Relaxed structures: amorphous Ta0.7Sc0.3O1.6N0.4 on GaN

The learned potential PET-MAD made the insulator by melting and quenching. DFT then relaxed each cell, the stacks only partly.

A periodic stack with two interfaces, and hydrogen caps where the channel is cut (Ga120H18N136O64Sc11Ta25), relaxed in r2SCAN:
374
Lattice="9.5674 5.5237 0 -9.5674 5.5237 0 0 0 46.7778" pbc="T T T"
Ga -6.41 5.503 0.034
Ga -1.628 8.233 0.029
Ga -0.037 11.002 0.008
Ga -1.671 2.724 0.081
Ga 1.587 2.753 0.054
Ga -3.247 5.53 0.201
N -0.035 1.819 0.597
N -4.841 4.549 0.648
N 1.557 4.597 0.645
N 4.735 4.619 0.583
N 7.916 4.588 0.602
N -0.027 7.303 0.619
N 3.127 7.336 0.624
N 6.309 7.326 0.645
N -6.376 7.35 0.61
N -1.622 4.571 0.674
N -3.227 7.37 0.708
N 1.562 10.094 0.661
Ga 4.777 4.61 2.549
Ga -0.003 1.836 2.588
Ga -4.799 4.588 2.609
Ga -1.584 4.602 2.614
Ga 1.591 4.614 2.586
Ga 7.959 4.604 2.57
Ga -6.368 7.366 2.58
Ga -3.195 7.379 2.624
Ga 0.001 7.354 2.575
Ga 3.177 7.358 2.574
Ga 6.362 7.353 2.592
Ga 1.59 10.117 2.596
N 0 0 3.237
N -4.784 2.762 3.237
N -1.595 2.762 3.237
N 1.595 2.762 3.237
N 4.784 2.762 3.237
N -6.378 5.524 3.237
N -3.189 5.524 3.237
N 0 5.524 3.237
N 3.189 5.524 3.237
N 6.378 5.524 3.237
N -1.595 8.286 3.237
N 1.595 8.286 3.237
Ga 0 0 5.194
Ga -4.784 2.762 5.194
Ga -1.595 2.762 5.194
Ga 1.595 2.762 5.194
Ga 4.784 2.762 5.194
Ga -6.378 5.524 5.194
Ga -3.189 5.524 5.194
Ga 0 5.524 5.194
Ga 3.189 5.524 5.194
Ga 6.378 5.524 5.194
Ga -1.595 8.286 5.194
Ga 1.595 8.286 5.194
N -3.189 1.841 5.834
N 0 1.841 5.834
N 3.189 1.841 5.834
N -7.973 4.603 5.834
N -4.784 4.603 5.834
N -1.595 4.603 5.834
N 1.595 4.603 5.834
N 4.784 4.603 5.834
N 7.973 4.603 5.834
N -3.189 7.365 5.834
N 0 7.365 5.834
N 3.189 7.365 5.834
Ga -3.189 1.841 7.791
Ga 0 1.841 7.791
Ga 3.189 1.841 7.791
Ga -7.973 4.603 7.791
Ga -4.784 4.603 7.791
Ga -1.595 4.603 7.791
Ga 1.595 4.603 7.791
Ga 4.784 4.603 7.791
Ga 7.973 4.603 7.791
Ga -3.189 7.365 7.791
Ga 0 7.365 7.791
Ga 3.189 7.365 7.791
N 0 0 8.432
N -4.784 2.762 8.432
N -1.595 2.762 8.432
N 1.595 2.762 8.432
N 4.784 2.762 8.432
N -6.378 5.524 8.432
N -3.189 5.524 8.432
N 0 5.524 8.432
N 3.189 5.524 8.432
N 6.378 5.524 8.432
N -1.595 8.286 8.432
N 1.595 8.286 8.432
Ga 0 0 10.389
Ga -4.784 2.762 10.389
Ga -1.595 2.762 10.389
Ga 1.595 2.762 10.389
Ga 4.784 2.762 10.389
Ga -6.378 5.524 10.389
Ga -3.189 5.524 10.389
Ga 0 5.524 10.389
Ga 3.189 5.524 10.389
Ga 6.378 5.524 10.389
Ga -1.595 8.286 10.389
Ga 1.595 8.286 10.389
N -3.189 1.841 11.029
N 0 1.841 11.029
N 3.189 1.841 11.029
N -7.973 4.603 11.029
N -4.784 4.603 11.029
N -1.595 4.603 11.029
N 1.595 4.603 11.029
N 4.784 4.603 11.029
N 7.973 4.603 11.029
N -3.189 7.365 11.029
N 0 7.365 11.029
N 3.189 7.365 11.029
H -3.189 1.841 12.049
H 0 1.841 12.049
H 3.189 1.841 12.049
H -7.973 4.603 12.049
H -1.595 4.603 12.049
H 4.784 4.603 12.049
H -3.189 7.365 12.049
H 0 7.365 12.049
H 3.189 7.365 12.049
H -3.189 1.841 16.009
H 0 1.841 16.009
H 3.189 1.841 16.009
H -7.973 4.603 16.009
H -1.595 4.603 16.009
H 4.784 4.603 16.009
H -3.189 7.365 16.009
H 0 7.365 16.009
H 3.189 7.365 16.009
N -3.189 1.841 17.029
N 0 1.841 17.029
N 3.189 1.841 17.029
N -7.973 4.603 17.029
N -4.784 4.603 17.029
N -1.595 4.603 17.029
N 1.595 4.603 17.029
N 4.784 4.603 17.029
N 7.973 4.603 17.029
N -3.189 7.365 17.029
N 0 7.365 17.029
N 3.189 7.365 17.029
Ga 0 0 17.669
Ga -4.784 2.762 17.669
Ga -1.595 2.762 17.669
Ga 1.595 2.762 17.669
Ga 4.784 2.762 17.669
Ga -6.378 5.524 17.669
Ga -3.189 5.524 17.669
Ga 0 5.524 17.669
Ga 3.189 5.524 17.669
Ga 6.378 5.524 17.669
Ga -1.595 8.286 17.669
Ga 1.595 8.286 17.669
N 0 0 19.626
N -4.784 2.762 19.626
N -1.595 2.762 19.626
N 1.595 2.762 19.626
N 4.784 2.762 19.626
N -6.378 5.524 19.626
N -3.189 5.524 19.626
N 0 5.524 19.626
N 3.189 5.524 19.626
N 6.378 5.524 19.626
N -1.595 8.286 19.626
N 1.595 8.286 19.626
Ga -3.189 1.841 20.266
Ga 0 1.841 20.266
Ga 3.189 1.841 20.266
Ga -7.973 4.603 20.266
Ga -4.784 4.603 20.266
Ga -1.595 4.603 20.266
Ga 1.595 4.603 20.266
Ga 4.784 4.603 20.266
Ga 7.973 4.603 20.266
Ga -3.189 7.365 20.266
Ga 0 7.365 20.266
Ga 3.189 7.365 20.266
N -3.189 1.841 22.223
N 0 1.841 22.223
N 3.189 1.841 22.223
N -7.973 4.603 22.223
N -4.784 4.603 22.223
N -1.595 4.603 22.223
N 1.595 4.603 22.223
N 4.784 4.603 22.223
N 7.973 4.603 22.223
N -3.189 7.365 22.223
N 0 7.365 22.223
N 3.189 7.365 22.223
Ga 0 0 22.863
Ga -4.784 2.762 22.863
Ga -1.595 2.762 22.863
Ga 1.595 2.762 22.863
Ga 4.784 2.762 22.863
Ga -6.378 5.524 22.863
Ga -3.189 5.524 22.863
Ga 0 5.524 22.863
Ga 3.189 5.524 22.863
Ga 6.378 5.524 22.863
Ga -1.595 8.286 22.863
Ga 1.595 8.286 22.863
N 0 0 24.82
N -4.784 2.762 24.82
N -1.595 2.762 24.82
N 1.595 2.762 24.82
N 4.784 2.762 24.82
N -6.378 5.524 24.82
N -3.189 5.524 24.82
N 0 5.524 24.82
N 3.189 5.524 24.82
N 6.378 5.524 24.82
N -1.595 8.286 24.82
N 1.595 8.286 24.82
Ga 3.188 1.843 25.449
Ga -3.178 7.367 25.448
Ga 0.003 1.845 25.495
Ga -3.187 1.852 25.475
Ga -4.78 4.611 25.466
Ga -1.586 4.603 25.463
Ga 1.597 4.602 25.474
Ga 4.791 4.615 25.474
Ga 7.974 4.607 25.468
Ga 0.014 7.371 25.486
Ga 3.188 7.366 25.495
Ga 1.596 10.12 25.471
N -3.17 1.899 27.428
N 3.217 1.865 27.384
N -7.939 4.609 27.409
N -1.551 4.623 27.395
N 1.629 4.609 27.416
N 4.841 4.641 27.434
N 7.991 4.628 27.417
N -4.757 4.653 27.425
N -3.129 7.383 27.384
N 0.069 7.402 27.439
N 0.028 1.853 27.474
N 3.228 7.371 27.463
Ga -3.137 5.55 28.016
Ga -6.366 5.569 28.02
Ga -4.733 8.293 27.967
Ga -1.541 8.306 28.042
Ga -4.759 2.811 28.063
Ga -1.567 2.799 28.103
Ga 1.643 2.784 28.085
Ga -9.542 5.509 28.06
Ga 0.045 5.549 28.065
Ga 3.229 5.515 28.086
Ga 6.429 5.581 28.075
Ga 1.658 8.322 28.168
O -4.664 8.227 29.789
O 1.892 2.639 29.934
O -4.912 3.142 29.911
O 3.136 5.31 29.928
O -6.536 5.51 29.899
O -2.894 5.674 29.866
O 6.688 5.948 29.88
O -1.515 8.349 29.895
O 0.122 10.876 29.905
N -1.658 2.976 30.016
N 0.039 5.549 29.965
N 1.808 8.393 30.115
Sc 3.48 3.558 30.931
Ta -6.245 3.942 30.939
Ta -1.392 4.779 30.869
Sc -3.057 7.512 30.911
Sc 1.191 1.07 31.006
Sc 1.691 6.429 30.99
Sc -0.036 9.125 31.105
Ta -2.431 1.64 31.225
N -0.847 1.084 32.25
O 5.19 3.007 32.215
O -7.836 4.92 32.2
O -2.069 6.131 32.203
O -3.074 3.166 32.347
O 0.529 7.491 32.315
O -0.235 4.141 32.386
N 5.699 5.903 32.383
N -5.259 5.099 32.465
O 3.684 7.959 32.502
O -1.721 8.864 32.48
O 2.121 2.352 32.609
N 2.614 5.179 32.614
Ta 6.257 4.268 33.136
Ta 1.366 3.991 33.323
Ta 4.166 6.466 33.537
Sc -0.914 7.031 33.486
Ta -4.276 3.841 33.703
Ta -6.646 5.667 33.742
Ta -0.678 0.882 34.14
N 4.816 4.422 34.531
O -8.485 6.007 34.569
N 7.577 5.133 34.709
O 0.39 5.576 34.664
N 5.381 7.533 34.716
O -6.08 4.27 34.757
O -3.319 4.964 34.812
O -5.664 7.037 34.916
O -2.299 7.886 35.023
O 2.876 6.619 35.145
O -1.379 2.316 35.17
O 1.908 3.662 35.211
Ta 3.916 3.291 35.717
Ta 1.732 5.574 36.041
Sc -3.436 6.552 36.03
Ta -2.552 9.488 36.216
Ta -2.899 1.688 36.254
O 5.891 5.527 36.834
N -4.169 8.414 36.898
O 3.163 4.601 37.087
N -0.983 9.312 37.313
O -3.789 2.99 37.356
O 0.93 6.662 37.379
O -2.033 6.457 37.479
O -1.551 1.1 37.623
Ta -0.65 7.547 38.012
Sc 4.875 4.678 38.563
Ta -4.55 2.894 39.107
Ta 8.699 5.458 39.058
O 6.782 4.255 39.248
O -8.64 5.134 39.255
O -6.101 3.781 39.44
O 4.823 6.61 39.353
O 4.037 3.307 39.746
O -0.612 7.968 39.785
O -0.635 1.723 40.021
O -3.351 3.951 40.109
O -2.787 6.863 40.483
Sc -7.122 5.079 40.767
O 2.052 1.667 40.927
O 8.352 5.007 40.894
Ta -2.232 8.707 40.882
Ta 3.727 2.47 41.341
Ta -3.429 5.336 41.451
N -5.199 6.042 41.535
Ta -0.133 1.464 41.778
O 5.714 3.315 41.952
O -8.554 5.486 42.369
O -1.262 8.574 42.499
O 0.273 3.165 42.601
O 2.95 3.688 42.581
O 2.627 8.963 42.576
O -1.795 1.322 42.673
O -1.918 5.926 42.709
O 4.618 6.824 42.661
N -3.274 3.707 42.833
O 1.519 6.255 42.807
Ta 2.948 7.299 43.582
Ta 6.167 7.426 43.621
Ta 1.506 4.3 43.722
Sc -0.349 7.215 43.686
Sc -3.04 9.194 43.93
Ta -7.939 4.596 44.038
Ta -2.057 4.624 44.153
N -0.188 5.215 44.74
O 2.801 5.601 44.835
O 6.404 5.644 44.776
N 1.523 8.262 44.792
O -6.562 5.377 44.949
O 4.555 7.898 44.904
O -4.442 8.476 44.941
O -2.1 2.816 45.02
O 1.685 3.026 45.015
O -1.576 8.136 44.98
O 0.165 10.818 44.957
O -3.26 5.526 45.147
Ga -0.038 5.46 46.693
Ga 3.13 5.506 46.707
Ga 6.327 5.519 46.666
Ga 1.539 8.249 46.735
Ga -4.78 8.286 46.696
Ga 4.712 8.235 46.754

A periodic stack with two interfaces, and hydrogen caps where the channel is cut (Ga120H18N136O64Sc11Ta25), relaxed in r2SCAN:
374
Lattice="9.5674 5.5237 0 -9.5674 5.5237 0 0 0 46.717" pbc="T T T"
Ga -0.012 0.026 0.029
Ga -4.812 2.79 0.031
Ga 3.193 5.536 -0.002
Ga -0.001 5.543 0.06
Ga 1.57 8.313 0.097
N -0.02 1.89 0.588
N 1.605 4.611 0.626
N 4.79 4.623 0.606
N -1.628 4.656 0.638
N 7.936 4.656 0.637
N -3.203 7.393 0.596
N -0.028 7.387 0.649
N -3.21 1.873 0.657
N 3.182 1.88 0.66
N -7.978 4.628 0.673
N -4.803 4.64 0.652
N 3.16 7.373 0.658
Ga -3.19 1.842 2.595
Ga 3.191 1.848 2.59
Ga -0.001 1.851 2.568
Ga -7.968 4.61 2.609
Ga -4.785 4.612 2.587
Ga -1.606 4.611 2.588
Ga 1.601 4.6 2.586
Ga 4.789 4.603 2.569
Ga 7.964 4.611 2.583
Ga -3.193 7.367 2.563
Ga -0.008 7.368 2.6
Ga 3.188 7.364 2.605
N 0 0 3.237
N -4.784 2.762 3.237
N -1.595 2.762 3.237
N 1.595 2.762 3.237
N 4.784 2.762 3.237
N -6.378 5.524 3.237
N -3.189 5.524 3.237
N 0 5.524 3.237
N 3.189 5.524 3.237
N 6.378 5.524 3.237
N -1.595 8.286 3.237
N 1.595 8.286 3.237
Ga 0 0 5.194
Ga -4.784 2.762 5.194
Ga -1.595 2.762 5.194
Ga 1.595 2.762 5.194
Ga 4.784 2.762 5.194
Ga -6.378 5.524 5.194
Ga -3.189 5.524 5.194
Ga 0 5.524 5.194
Ga 3.189 5.524 5.194
Ga 6.378 5.524 5.194
Ga -1.595 8.286 5.194
Ga 1.595 8.286 5.194
N -3.189 1.841 5.835
N 0 1.841 5.835
N 3.189 1.841 5.835
N -7.973 4.603 5.835
N -4.784 4.603 5.835
N -1.595 4.603 5.835
N 1.595 4.603 5.835
N 4.784 4.603 5.835
N 7.973 4.603 5.835
N -3.189 7.365 5.835
N 0 7.365 5.835
N 3.189 7.365 5.835
Ga -3.189 1.841 7.792
Ga 0 1.841 7.792
Ga 3.189 1.841 7.792
Ga -7.973 4.603 7.792
Ga -4.784 4.603 7.792
Ga -1.595 4.603 7.792
Ga 1.595 4.603 7.792
Ga 4.784 4.603 7.792
Ga 7.973 4.603 7.792
Ga -3.189 7.365 7.792
Ga 0 7.365 7.792
Ga 3.189 7.365 7.792
N 0 0 8.432
N -4.784 2.762 8.432
N -1.595 2.762 8.432
N 1.595 2.762 8.432
N 4.784 2.762 8.432
N -6.378 5.524 8.432
N -3.189 5.524 8.432
N 0 5.524 8.432
N 3.189 5.524 8.432
N 6.378 5.524 8.432
N -1.595 8.286 8.432
N 1.595 8.286 8.432
Ga 0 0 10.389
Ga -4.784 2.762 10.389
Ga -1.595 2.762 10.389
Ga 1.595 2.762 10.389
Ga 4.784 2.762 10.389
Ga -6.378 5.524 10.389
Ga -3.189 5.524 10.389
Ga 0 5.524 10.389
Ga 3.189 5.524 10.389
Ga 6.378 5.524 10.389
Ga -1.595 8.286 10.389
Ga 1.595 8.286 10.389
N -3.189 1.841 11.029
N 0 1.841 11.029
N 3.189 1.841 11.029
N -7.973 4.603 11.029
N -4.784 4.603 11.029
N -1.595 4.603 11.029
N 1.595 4.603 11.029
N 4.784 4.603 11.029
N 7.973 4.603 11.029
N -3.189 7.365 11.029
N 0 7.365 11.029
N 3.189 7.365 11.029
H -3.189 1.841 12.049
H 0 1.841 12.049
H 3.189 1.841 12.049
H -7.973 4.603 12.049
H -1.595 4.603 12.049
H 4.784 4.603 12.049
H -3.189 7.365 12.049
H 0 7.365 12.049
H 3.189 7.365 12.049
H -3.189 1.841 16.009
H 0 1.841 16.009
H 3.189 1.841 16.009
H -7.973 4.603 16.009
H -1.595 4.603 16.009
H 4.784 4.603 16.009
H -3.189 7.365 16.009
H 0 7.365 16.009
H 3.189 7.365 16.009
N -3.189 1.841 17.029
N 0 1.841 17.029
N 3.189 1.841 17.029
N -7.973 4.603 17.029
N -4.784 4.603 17.029
N -1.595 4.603 17.029
N 1.595 4.603 17.029
N 4.784 4.603 17.029
N 7.973 4.603 17.029
N -3.189 7.365 17.029
N 0 7.365 17.029
N 3.189 7.365 17.029
Ga 0 0 17.669
Ga -4.784 2.762 17.669
Ga -1.595 2.762 17.669
Ga 1.595 2.762 17.669
Ga 4.784 2.762 17.669
Ga -6.378 5.524 17.669
Ga -3.189 5.524 17.669
Ga 0 5.524 17.669
Ga 3.189 5.524 17.669
Ga 6.378 5.524 17.669
Ga -1.595 8.286 17.669
Ga 1.595 8.286 17.669
N 0 0 19.626
N -4.784 2.762 19.626
N -1.595 2.762 19.626
N 1.595 2.762 19.626
N 4.784 2.762 19.626
N -6.378 5.524 19.626
N -3.189 5.524 19.626
N 0 5.524 19.626
N 3.189 5.524 19.626
N 6.378 5.524 19.626
N -1.595 8.286 19.626
N 1.595 8.286 19.626
Ga -3.189 1.841 20.266
Ga 0 1.841 20.266
Ga 3.189 1.841 20.266
Ga -7.973 4.603 20.266
Ga -4.784 4.603 20.266
Ga -1.595 4.603 20.266
Ga 1.595 4.603 20.266
Ga 4.784 4.603 20.266
Ga 7.973 4.603 20.266
Ga -3.189 7.365 20.266
Ga 0 7.365 20.266
Ga 3.189 7.365 20.266
N -3.189 1.841 22.223
N 0 1.841 22.223
N 3.189 1.841 22.223
N -7.973 4.603 22.223
N -4.784 4.603 22.223
N -1.595 4.603 22.223
N 1.595 4.603 22.223
N 4.784 4.603 22.223
N 7.973 4.603 22.223
N -3.189 7.365 22.223
N 0 7.365 22.223
N 3.189 7.365 22.223
Ga 0 0 22.863
Ga -4.784 2.762 22.863
Ga -1.595 2.762 22.863
Ga 1.595 2.762 22.863
Ga 4.784 2.762 22.863
Ga -6.378 5.524 22.863
Ga -3.189 5.524 22.863
Ga 0 5.524 22.863
Ga 3.189 5.524 22.863
Ga 6.378 5.524 22.863
Ga -1.595 8.286 22.863
Ga 1.595 8.286 22.863
N 0 0 24.82
N -4.784 2.762 24.82
N -1.595 2.762 24.82
N 1.595 2.762 24.82
N 4.784 2.762 24.82
N -6.378 5.524 24.82
N -3.189 5.524 24.82
N 0 5.524 24.82
N 3.189 5.524 24.82
N 6.378 5.524 24.82
N -1.595 8.286 24.82
N 1.595 8.286 24.82
Ga -1.605 4.602 25.439
Ga 0 7.374 25.447
Ga -1.605 10.109 25.439
Ga -3.191 1.849 25.453
Ga 0.005 1.862 25.456
Ga -7.948 4.589 25.476
Ga -4.787 4.602 25.493
Ga 1.604 4.593 25.458
Ga 4.786 4.596 25.504
Ga -6.371 7.355 25.508
Ga -3.196 7.357 25.472
Ga 3.199 7.364 25.496
N -3.159 1.841 27.368
N 0.017 1.833 27.449
N -4.795 4.586 27.431
N -1.605 4.581 27.365
N 1.62 4.561 27.386
N -6.347 7.319 27.448
N -3.192 7.321 27.409
N 0.006 7.37 27.368
N -1.578 10.06 27.418
N 4.83 4.586 27.51
N 3.225 7.349 27.46
N 1.607 10.084 27.492
Ga 0.001 11.025 27.791
Ga 0.009 5.508 27.905
Ga -1.587 2.764 28.048
Ga -3.19 5.481 28.039
Ga 6.447 5.545 28.043
Ga -4.734 2.752 28.112
Ga 3.193 5.49 28.075
Ga -4.763 8.236 28.127
Ga -1.594 8.2 28.075
Ga 1.597 8.214 28.116
Ga 1.651 2.741 28.157
Ga -6.368 5.498 28.231
O 7.067 5.982 29.736
N -0.084 5.562 29.757
O 1.82 2.581 29.925
O -1.534 2.997 29.92
O 2.963 5.422 29.914
O 1.483 7.817 29.91
O -1.889 8.029 29.878
N -4.366 2.855 29.977
O -3.159 5.383 29.962
O -4.645 8.047 29.977
N -6.302 5.303 30.112
Ta -1.141 4.663 30.942
Ta 1.595 6.212 30.86
Ta 6.481 7.3 30.917
Ta -4.805 4.643 30.998
Sc 3.057 1.927 31.243
Ta -3.163 7.527 31.154
O 5.507 6.032 31.933
O -4.625 6.381 31.939
O -2.027 6.074 32.068
N 0.279 4.912 32.265
O -3.011 8.968 32.328
O -1.994 2.519 32.406
O 2.324 6.897 32.41
O -4.726 3.494 32.585
O 1.715 1.831 32.81
N 3.806 3.563 32.812
Ta 5.291 4.629 33.23
Sc -0.199 1.755 33.595
Ta -0.667 5.86 33.705
O -0.545 7.701 33.693
Sc 3.301 7.901 33.758
O -7.242 4.295 33.882
Sc -3.263 3.035 34.207
Ta 2.72 2.775 34.336
O 9.201 5.451 34.327
O -1.91 4.608 34.544
N 4.813 6.6 34.479
Sc 0.472 9.078 34.71
O 0.842 2.827 34.992
O 6.149 4.408 34.981
N -5.953 6.839 35.032
O -1.746 1.966 35.128
O 0.403 5.552 35.23
O 1.894 7.604 35.232
O -4.837 3.817 35.284
Ta -6.296 5.004 35.337
O 3.466 4.196 35.477
Ta 4.743 5.558 36.032
Ta 8.036 5.556 36.017
Sc -0.578 3.773 36.095
O -0.734 9.327 36.295
O -7.553 4.699 36.652
Ta 1.523 6.396 36.778
O 6.348 5.976 37.111
O 3.369 6.22 37.205
N -0.586 0.566 37.493
N 0.501 4.861 37.641
O -1.589 3.216 37.82
O 0.969 7.748 37.806
Sc 0.572 9.86 38.025
Sc -2.056 1.432 38.704
Ta -0.56 4.292 39.124
O -7.846 5.379 39.547
O -2.136 5.139 39.602
O -2.846 9.029 39.775
O 5.786 7.536 39.907
O -0.038 8.782 39.913
O -5.64 7.367 39.979
O -0.3 2.582 40.064
O 4.295 4.781 40.231
O 0.383 5.687 40.316
O 8.32 5.758 40.282
O -5.207 4.441 40.364
O 2.68 7.713 40.454
Ta -6.542 5.906 40.694
Ta 5.032 3.301 40.779
Ta 0.863 7.319 40.94
Ta 4.506 8.118 41.039
Ta -1.504 9.491 41.03
Sc -3.305 5.247 41.145
Ta -0.134 1.384 41.621
O -3.287 7.143 41.613
N 1.82 1.159 42.109
O 6.4 4.095 42.273
N -0.567 8.055 42.274
O -0.32 10.548 42.41
O -1.869 1.533 42.507
O 3.855 3.218 42.484
N -3.803 3.513 42.461
O -5.316 5.923 42.472
O 0.173 3.084 42.604
O -1.723 5.32 42.644
O 1.681 6.64 42.628
O 4.559 6.671 42.651
O 3.135 8.984 42.795
Sc -2.299 7.205 43.288
Ta 2.992 1.813 43.648
Ta -3.224 2.026 43.7
Sc 4.899 4.554 43.687
Ta -0.77 4.175 43.751
Ta 2.961 7.317 43.789
Ta -4.975 4.626 43.926
Ta -0.013 9.236 43.947
O 1.813 2.669 44.816
O 4.67 2.85 44.805
N -1.89 2.991 44.81
O -3.443 5.573 44.768
N -6.322 5.734 44.831
O 3.327 5.693 44.848
O 6.188 5.835 44.795
N -1.475 8.462 44.808
O 0.075 5.304 44.94
O 1.508 8.247 44.889
N 4.628 8.359 44.861
O 0.135 10.814 44.952
Ga -1.647 2.816 46.706
Ga 1.606 2.774 46.674
Ga 4.763 2.773 46.66
Ga -6.41 5.573 46.711
Ga -3.231 5.558 46.666
Ga 6.362 5.584 46.673
Ga -1.619 8.341 46.679
